Relaxed structures from a DFT study of gaseous ZrClBr3; name: tribromochlorozirconium

They can include metastable forms and fragments. An ion may have rearranged or come apart. Learned potentials proposed many of the starting structures.

The neutral form of ZrClBr3 (3 Br, 1 Cl and 1 Zr atoms, singlet), relaxed in ωB97X-D3(BJ):
5
pbc="F F F"
Zr 0.008 -0.025 -0.01
Cl 0.448 -2.134 -0.835
Br -2.396 0.186 0.431
Br 0.686 1.659 -1.662
Br 1.254 0.314 2.077

The cation of ZrClBr3 (3 Br, 1 Cl and 1 Zr atoms, charge +1, doublet), relaxed in ωB97X-D3(BJ):
5
pbc="F F F"
Zr 0.133 -0.095 -0.287
Cl 0.583 -2.21 -0.958
Br -2.05 0.246 0.953
Br 0.721 1.632 -1.851
Br 0.613 0.427 2.143

The anion of ZrClBr3 (3 Br, 1 Cl and 1 Zr atoms, charge -1, doublet), relaxed in ωB97X-D3(BJ):
5
pbc="F F F"
Zr -0.021 0.031 -0.005
Cl -1.648 1.728 -0.527
Br 2.149 0.369 1.32
Br -1.348 -1.528 1.54
Br 0.868 -0.599 -2.327
